Relaxed crystal structures

Ti3Ga2N2 (P63/mmc), relaxed in r2SCAN:
{"group": "P6_3/mmc", "cell": {"a": 3.015, "c": 22.843}, "sites": [["Ti", "2a", 0, 0, 0], ["N", "4f", "1/3", "2/3", 0.0549], ["Ti", "4f", "2/3", "1/3", 0.1022], ["Ga", "4e", 0, 0, 0.1962]]}

Ti3Sn2N2 (R-3m), relaxed in PBEsol:
{"group": "R-3m", "cell": {"a": 3.076, "c": 36.326}, "sites": [["Ti", "3a", 0, 0, 0], ["N", "6c", 0, 0, 0.3], ["Ti", "6c", 0, 0, 0.3964], ["Sn", "6c", 0, 0, 0.1273]]}

Ti6Sn3N4 (P-6m2), relaxed in r2SCAN:
{"group": "P-6m2", "cell": {"a": 3.078, "c": 21.569}, "sites": [["Sn", "1a", 0, 0, 0], ["Ti", "2i", "2/3", "1/3", 0.1075], ["N", "2h", "1/3", "2/3", 0.1587], ["Ti", "2g", 0, 0, 0.2154], ["N", "2i", "2/3", "1/3", 0.2717], ["Ti", "2h", "1/3", "2/3", 0.3234], ["Sn", "2g", 0, 0, 0.4308]]}
